Relaxed crystal structures

Pb2As2O5 (P21/c), relaxed in r2SCAN:
{"group": "P2_1/c", "cell": {"a": 8.614, "b": 5.729, "c": 13.716, "beta": 109.21}, "sites": [["Pb", "4e", 0.1424, 0.1583, 0.1192], ["Pb", "4e", 0.3476, 0.6591, 0.2979], ["As", "4e", 0.1164, 0.127, 0.3699], ["As", "4e", 0.3858, 0.6296, 0.0638], ["O", "4e", 0.0707, 0.0002, 0.6989], ["O", "4e", 0.1802, 0.61, 0.9665], ["O", "4e", 0.2364, 0.0466, 0.2922], ["O", "4e", 0.3452, 0.6658, 0.647], ["O", "4e", 0.379, 0.1201, 0.6384]]}
